Relaxed structures from a DFT study of Si on In's site at the P core of the 30° Shockley partial in InP (F-43m)

They can include metastable forms and reference structures, such as a clean host or a free molecule. Learned potentials proposed many of the starting structures, and made any amorphous part.

The defect in the dipole's cell (In287P288Si, charge -1), relaxed in r2SCAN:
576
Lattice="22.3452 -20.4671 0.9988 21.172 20.4671 -0.9253 0 0 16.707" pbc="T T T"
P 13.013 9.782 -0.414
In 27.553 7.228 -0.254
P 27.523 9.788 -0.25
In 15.439 10.625 -0.28
In 29.918 10.659 -0.331
P 15.478 13.189 -0.252
P 17.892 6.379 -0.237
P 25.147 6.378 -0.198
In 20.31 7.225 -0.196
P 20.297 9.784 -0.208
In 22.712 10.639 -0.2
P 22.734 13.198 -0.154
In 17.903 14.041 -0.171
In 25.144 14.061 -0.186
P 17.983 16.599 -0.075
P 25.248 16.616 -0.074
In 20.411 17.467 -0.051
P 13.397 -0.448 0.042
In 15.764 0.409 0.048
In 27.996 -2.983 0.226
P 32.982 -3.743 0.363
In 13.438 -2.968 0.359
In 32.955 -6.325 0.476
P 8.74 -7.264 0.633
In 11.126 -6.388 0.599
P 11.003 -3.827 0.818
In 6.486 -2.95 0.759
In 35.424 -2.93 0.847
P 6.556 -0.405 0.875
In 4.183 0.444 1.014
P 42.961 -0.441 1.1
In 40.57 0.424 1.169
P 4.424 2.994 1.249
P 35.622 -0.397 1.281
In 6.881 3.802 1.31
P 6.93 6.372 1.416
In 35.927 3.887 1.52
P 35.969 6.439 1.56
In 9.367 7.193 1.593
P 11.806 2.819 1.678
P 33.522 3.126 1.689
P 14.22 6.32 1.748
In 31.147 7.283 1.705
P 31.133 9.828 1.736
In 11.799 10.665 1.654
In 14.231 3.735 1.825
P 28.763 6.384 1.827
In 16.642 7.194 1.839
P 16.651 9.762 1.816
In 26.333 10.654 1.845
P 19.184 2.975 1.938
In 28.826 3.823 1.885
P 21.531 6.381 1.897
In 23.943 7.234 1.89
P 23.924 9.794 1.885
In 19.071 10.621 1.876
P 19.104 13.183 1.919
P 26.352 13.219 1.891
In 21.52 14.044 1.938
P 31.266 -0.456 1.973
In 11.904 0.232 1.998
P 26.427 2.967 1.951
In 21.594 3.824 1.958
P 21.595 16.602 2.032
In 24.01 17.476 2.005
P 24.176 -0.444 2.096
In 19.347 0.424 2.107
In 26.575 0.412 2.062
In 21.941 -16.621 2.25
P 16.959 -0.433 2.154
P 19.532 -17.483 2.3
P 22.009 -14.062 2.335
In 24.426 -13.212 2.336
In 21.994 -6.392 2.332
P 21.922 -3.838 2.251
P 29.234 -3.841 2.348
In 17.088 -2.982 2.281
In 24.336 -2.995 2.259
In 33.51 0.658 2.331
In 17.201 -13.194 2.399
P 24.447 -10.651 2.367
P 17.203 -10.64 2.427
In 19.612 -9.794 2.374
In 26.871 -9.812 2.409
P 26.859 -7.251 2.376
P 19.583 -7.239 2.352
In 14.762 -6.403 2.445
P 14.696 -3.854 2.39
In 31.656 -2.954 2.387
P 31.732 -10.693 2.548
In 29.282 -6.399 2.451
In 12.379 -9.833 2.558
P 12.375 -7.29 2.604
P 34.17 -7.223 2.593
In 7.593 -6.409 2.742
In 36.605 -6.403 2.823
P 7.776 -3.826 2.818
Si 9.937 -3.051 2.759
P 36.668 -3.842 2.918
In 39.117 -3.01 3.018
In 7.834 0.324 2.974
P 2.983 -0.432 3.088
In 0.595 0.435 3.149
P 39.371 -0.46 3.239
P 10.022 -0.887 3.32
In 36.981 0.373 3.352
P 8.113 2.881 3.389
P 37.098 2.958 3.573
In 10.563 3.69 3.712
P 10.579 6.285 3.703
In 34.775 7.268 3.668
In 32.38 3.983 3.806
P 32.345 6.512 3.798
In 12.994 7.189 3.813
P 13.008 9.77 3.759
In 29.924 10.634 3.841
P 15.524 2.946 3.944
P 17.886 6.368 3.938
In 27.554 7.229 3.917
P 27.522 9.784 3.924
In 15.432 10.626 3.892
P 15.464 13.192 3.923
P 30.036 2.964 3.96
In 17.938 3.81 4.007
In 25.215 3.818 4.031
P 25.15 6.375 3.975
In 20.304 7.219 3.978
P 20.292 9.778 3.965
In 22.706 10.633 3.974
P 22.728 13.193 4.016
In 17.889 14.038 4.008
In 25.138 14.055 3.988
In 30.124 0.384 4.101
P 22.813 2.967 4.053
P 17.959 16.597 4.113
P 25.23 16.612 4.057
In 20.382 17.466 4.127
P 27.733 -0.454 4.188
P 13.29 -0.428 4.234
P 20.583 -0.439 4.187
In 15.688 0.395 4.218
In 22.974 0.415 4.175
P 23.132 -17.474 4.338
In 25.556 -16.614 4.336
In 20.708 -2.99 4.334
In 18.318 -16.63 4.398
P 25.631 -14.055 4.428
In 20.798 -13.21 4.428
P 23.208 -7.244 4.428
In 18.379 -6.394 4.444
P 18.306 -3.843 4.366
P 25.562 -3.849 4.368
In 13.451 -2.953 4.435
In 27.982 -2.997 4.41
P 18.389 -14.066 4.475
In 28.062 -13.218 4.49
P 28.094 -10.652 4.509
P 20.813 -10.65 4.461
In 16.002 -9.802 4.527
In 23.229 -9.802 4.452
P 15.979 -7.252 4.517
In 25.628 -6.405 4.453
P 32.995 -3.732 4.537
P 13.601 -10.656 4.626
In 30.524 -9.803 4.616
P 30.537 -7.227 4.558
P 11.03 -3.883 4.598
In 11.143 -6.453 4.677
In 32.958 -6.318 4.651
P 8.743 -7.286 4.819
In 6.471 -2.966 4.932
In 35.463 -2.973 5.018
P 6.566 -0.418 5.084
In 33.594 0.651 5.129
In 4.182 0.443 5.187
P 42.888 -0.44 5.288
In 40.497 0.426 5.371
P 4.422 2.993 5.421
P 35.841 -0.473 5.486
In 6.879 3.798 5.457
P 6.929 6.367 5.577
In 35.952 3.894 5.68
P 35.977 6.443 5.747
In 9.365 7.189 5.761
In 11.798 10.663 5.825
P 11.832 2.862 5.879
P 33.565 3.101 5.863
P 14.228 6.343 5.926
In 31.141 7.289 5.907
P 31.131 9.83 5.923
In 14.261 3.77 6
In 28.814 3.826 6.028
P 28.757 6.386 6
In 16.652 7.205 6.013
P 16.652 9.77 5.988
In 26.312 10.617 6.022
P 19.189 2.97 6.108
P 26.418 2.967 6.124
In 21.598 3.817 6.133
P 21.526 6.373 6.071
In 23.937 7.217 6.064
P 23.905 9.773 6.06
In 19.073 10.621 6.051
P 19.102 13.181 6.09
P 26.306 13.17 6.067
In 21.517 14.042 6.109
P 31.47 -0.385 6.177
P 21.592 16.6 6.194
In 24.007 17.475 6.16
P 16.997 -0.443 6.271
P 24.151 -0.448 6.289
In 19.378 0.42 6.259
In 26.54 0.412 6.263
In 21.922 -16.616 6.43
P 21.919 -3.84 6.437
In 17.074 -2.992 6.436
In 24.332 -2.998 6.442
In 12.1 0.338 6.39
P 19.511 -17.48 6.479
P 21.999 -14.056 6.514
In 24.417 -13.201 6.514
P 24.446 -10.642 6.544
P 19.581 -7.238 6.54
In 21.992 -6.395 6.514
P 14.674 -3.865 6.5
P 29.259 -3.817 6.522
In 17.207 -13.19 6.578
P 17.202 -10.637 6.614
In 19.611 -9.793 6.556
In 26.871 -9.8 6.588
P 26.866 -7.238 6.554
In 14.762 -6.413 6.603
In 29.292 -6.381 6.626
In 31.684 -2.91 6.564
P 31.731 -10.697 6.72
In 12.381 -9.841 6.719
P 12.373 -7.298 6.729
P 34.167 -7.226 6.768
In 7.536 -6.46 6.919
In 9.93 -3.1 6.851
In 36.602 -6.408 7.011
P 7.54 -3.917 7.008
P 36.655 -3.849 7.125
In 39.095 -2.996 7.207
P 2.948 -0.431 7.239
In 7.666 0.433 7.23
In 0.571 0.438 7.303
P 39.31 -0.441 7.462
In 36.919 0.456 7.607
P 8.088 2.955 7.575
P 9.932 -0.636 7.681
P 37.095 3.013 7.769
In 10.568 3.721 7.902
P 10.576 6.309 7.881
In 34.763 7.277 7.852
P 13.01 9.783 7.935
In 32.365 3.899 7.956
P 32.354 6.453 7.968
In 12.996 7.206 7.99
In 29.913 10.64 8.021
P 15.554 2.969 8.116
P 29.998 2.997 8.128
P 17.896 6.383 8.114
In 27.551 7.215 8.099
P 20.289 9.78 8.143
P 27.518 9.771 8.102
In 15.438 10.625 8.07
P 15.474 13.188 8.1
In 30.177 0.449 8.208
P 22.813 2.965 8.233
In 17.965 3.828 8.179
In 25.218 3.815 8.212
P 25.144 6.371 8.155
In 20.313 7.223 8.154
In 22.701 10.627 8.152
P 22.708 13.184 8.194
In 17.899 14.039 8.181
In 25.115 14.037 8.164
P 25.147 16.591 8.248
P 27.783 -0.437 8.338
P 17.976 16.597 8.277
In 20.401 17.466 8.302
P 13.508 -0.486 8.385
P 20.552 -0.436 8.38
In 15.847 0.431 8.354
In 22.95 0.411 8.368
P 23.128 -17.473 8.508
In 25.552 -16.607 8.506
P 18.279 -3.836 8.543
P 25.57 -3.839 8.546
In 20.689 -2.989 8.511
In 18.327 -16.616 8.586
P 25.628 -14.05 8.6
In 20.799 -13.203 8.611
P 20.815 -10.644 8.643
In 23.23 -9.796 8.632
P 23.212 -7.238 8.609
In 18.362 -6.39 8.626
In 25.632 -6.396 8.63
In 13.546 -3.03 8.628
In 27.993 -2.983 8.581
P 18.39 -14.055 8.66
In 28.063 -13.227 8.659
P 28.094 -10.658 8.682
In 15.986 -9.795 8.709
P 15.956 -7.241 8.701
P 30.534 -7.229 8.734
P 32.983 -3.743 8.717
P 13.577 -10.635 8.819
In 30.522 -9.805 8.788
In 32.956 -6.324 8.828
P 11.221 -4.045 8.814
In 11.18 -6.558 8.856
P 8.744 -7.288 8.987
In 6.366 -3.001 9.104
In 35.426 -2.93 9.202
P 6.393 -0.442 9.24
In 4.062 0.47 9.365
P 42.937 -0.443 9.475
In 40.551 0.425 9.532
P 35.625 -0.397 9.638
P 4.408 3.007 9.599
In 6.869 3.827 9.655
P 6.925 6.388 9.765
P 9.979 -0.641 9.937
In 35.925 3.897 9.883
P 35.964 6.452 9.934
In 9.365 7.205 9.943
P 11.896 2.927 10.035
P 33.523 3.129 10.047
In 11.801 10.671 10.005
P 14.248 6.383 10.1
In 31.146 7.287 10.061
P 31.132 9.833 10.094
In 14.307 3.823 10.173
In 28.825 3.823 10.241
P 21.529 6.376 10.25
P 28.763 6.384 10.183
In 16.672 7.226 10.193
In 23.939 7.222 10.244
P 16.66 9.786 10.17
P 23.91 9.779 10.237
In 19.08 10.632 10.231
In 26.317 10.628 10.196
P 26.316 13.183 10.236
P 31.268 -0.454 10.328
P 19.187 2.976 10.29
P 26.426 2.967 10.307
In 21.597 3.82 10.311
P 19.103 13.191 10.274
In 21.518 14.045 10.294
In 12.258 0.409 10.39
In 26.573 0.412 10.421
P 21.582 16.602 10.388
In 23.994 17.473 10.365
P 16.961 -0.429 10.499
P 24.173 -0.443 10.46
In 19.353 0.425 10.463
In 21.931 -16.616 10.608
P 21.91 -3.836 10.613
In 17.093 -2.982 10.642
In 24.328 -2.996 10.617
P 19.524 -17.482 10.656
P 22.004 -14.058 10.691
In 24.421 -13.206 10.695
P 24.446 -10.647 10.722
In 19.605 -9.789 10.734
P 19.574 -7.233 10.717
P 26.859 -7.247 10.73
In 21.988 -6.391 10.691
P 14.702 -3.85 10.748
P 29.235 -3.84 10.701
In 31.656 -2.953 10.741
In 33.512 0.66 10.687
In 17.198 -13.186 10.76
P 17.195 -10.631 10.793
In 26.869 -9.807 10.761
In 14.751 -6.401 10.8
In 29.283 -6.398 10.803
In 9.986 -3.095 10.832
P 31.732 -10.684 10.897
In 12.374 -9.809 10.935
P 34.172 -7.219 10.945
P 12.355 -7.261 10.985
In 7.543 -6.428 11.081
P 7.58 -3.881 11.138
In 36.608 -6.4 11.178
In 7.837 0.423 11.159
P 36.673 -3.84 11.273
In 39.124 -3.011 11.379
P 2.966 -0.436 11.467
In 0.583 0.437 11.522
P 39.371 -0.461 11.608
In 36.981 0.372 11.712
P 8.149 2.93 11.722
P 37.1 2.958 11.929
In 34.766 7.305 12.039
In 10.61 3.741 12.071
P 10.588 6.325 12.052
P 13.015 9.791 12.114
In 32.381 3.991 12.162
P 32.345 6.522 12.155
In 13.008 7.215 12.172
In 15.441 10.639 12.249
In 29.926 10.667 12.192
P 15.539 2.979 12.299
P 30.037 2.97 12.316
P 17.896 6.38 12.293
P 25.152 6.379 12.331
In 20.313 7.224 12.333
In 27.557 7.238 12.273
P 20.297 9.783 12.32
P 27.528 9.794 12.277
In 22.71 10.636 12.329
P 15.47 13.203 12.28
In 25.14 14.058 12.339
P 22.811 2.969 12.411
In 17.958 3.821 12.364
In 25.214 3.82 12.387
P 22.73 13.196 12.371
In 17.897 14.044 12.367
P 25.216 16.616 12.422
P 27.735 -0.453 12.544
In 15.695 0.432 12.549
In 22.962 0.415 12.536
In 30.125 0.388 12.455
P 17.973 16.602 12.474
In 20.402 17.465 12.498
P 13.29 -0.442 12.577
P 20.565 -0.436 12.555
P 23.13 -17.472 12.69
In 25.554 -16.611 12.694
P 18.282 -3.832 12.746
P 25.561 -3.848 12.722
In 20.692 -2.988 12.698
In 18.319 -16.629 12.756
P 18.39 -14.065 12.831
P 25.631 -14.052 12.783
In 20.799 -13.209 12.787
In 28.059 -13.208 12.845
P 20.814 -10.649 12.816
In 23.23 -9.8 12.808
P 23.208 -7.243 12.783
In 18.362 -6.385 12.808
In 25.629 -6.404 12.808
In 13.462 -2.99 12.817
In 27.983 -2.996 12.764
P 28.095 -10.645 12.86
In 15.99 -9.782 12.892
P 15.955 -7.23 12.89
P 30.539 -7.224 12.911
P 32.997 -3.731 12.891
P 13.581 -10.611 13.018
In 30.526 -9.799 12.97
In 11.119 -6.332 13.05
In 32.96 -6.316 13.005
P 11.051 -3.761 13.079
P 8.742 -7.251 13.159
In 6.456 -2.977 13.266
P 6.72 -0.424 13.34
In 35.465 -2.973 13.373
In 4.297 0.431 13.494
In 33.594 0.653 13.485
P 42.903 -0.441 13.667
In 40.509 0.425 13.737
P 35.838 -0.474 13.842
P 4.447 2.987 13.761
In 6.892 3.815 13.807
P 6.937 6.382 13.924
In 35.953 3.897 14.031
P 35.979 6.446 14.096
In 9.373 7.201 14.122
P 11.866 2.93 14.22
P 33.566 3.104 14.217
In 11.802 10.669 14.185
P 14.244 6.374 14.282
In 31.143 7.311 14.26
P 16.663 9.786 14.344
P 31.129 9.856 14.276
In 14.283 3.807 14.362
In 28.816 3.836 14.382
P 21.528 6.376 14.428
P 28.761 6.398 14.356
In 16.666 7.223 14.369
In 23.939 7.224 14.419
P 23.913 9.782 14.415
In 19.085 10.633 14.407
In 26.321 10.634 14.375
P 19.118 13.192 14.448
P 26.322 13.19 14.419
P 31.47 -0.384 14.53
P 19.181 2.973 14.472
P 26.42 2.972 14.479
In 21.593 3.818 14.491
In 21.535 14.053 14.469
In 24.057 17.481 14.547
P 16.931 -0.429 14.642
P 24.15 -0.446 14.643
In 12.041 0.392 14.644
In 19.331 0.419 14.618
In 26.539 0.416 14.617
P 21.631 16.61 14.565
P 19.518 -17.482 14.832
In 21.93 -16.619 14.788
P 21.919 -3.839 14.791
In 17.038 -2.98 14.822
In 24.333 -2.997 14.795
P 22.005 -14.06 14.868
In 17.209 -13.186 14.931
In 24.422 -13.204 14.873
P 24.45 -10.644 14.898
In 19.612 -9.791 14.909
In 26.875 -9.802 14.944
P 19.58 -7.236 14.891
P 26.87 -7.239 14.907
In 21.992 -6.393 14.867
P 14.626 -3.83 14.939
P 29.261 -3.818 14.875
In 31.685 -2.91 14.917
P 17.204 -10.633 14.966
In 14.733 -6.378 14.977
In 29.295 -6.382 14.98
P 31.735 -10.687 15.076
In 12.354 -9.738 15.103
P 12.31 -7.17 15.149
P 34.17 -7.221 15.123
In 7.549 -6.418 15.264
P 7.581 -3.876 15.348
In 9.929 -2.905 15.307
In 36.605 -6.405 15.368
P 36.658 -3.847 15.48
In 7.85 0.433 15.513
In 39.1 -2.996 15.563
P 3.053 -0.424 15.577
In 0.649 0.43 15.652
P 39.311 -0.443 15.818
P 10.105 -0.495 15.937
P 8.089 2.975 15.915
In 36.921 0.453 15.96
P 37.1 3.009 16.116
P 10.58 6.31 16.235
In 34.762 7.282 16.192
In 10.558 3.717 16.254
In 32.365 3.903 16.307
P 32.354 6.457 16.317
In 12.996 7.203 16.352
P 15.535 2.957 16.479
P 29.999 3 16.479
In 17.944 3.822 16.543
In 30.178 0.451 16.559
P 22.813 2.968 16.589
In 25.218 3.821 16.566
P 20.54 -0.434 16.726
P 27.785 -0.437 16.688
In 22.94 0.413 16.716
P 23.15 -17.477 16.858
In 18.332 -16.619 16.937
In 25.577 -16.624 16.858
P 18.284 -3.835 16.897
P 25.575 -3.84 16.896
In 20.69 -2.986 16.864
P 18.395 -14.059 17.008
P 25.64 -14.063 16.953
In 20.803 -13.206 16.963
In 28.073 -13.234 17.018
P 28.097 -10.664 17.038
P 20.82 -10.647 16.991
In 23.235 -9.798 16.984
P 15.956 -7.238 17.048
P 23.216 -7.241 16.958
In 18.361 -6.388 16.976
In 25.636 -6.397 16.983
In 15.989 -9.791 17.059
In 30.524 -9.807 17.147
P 30.534 -7.231 17.089
P 13.58 -10.629 17.15
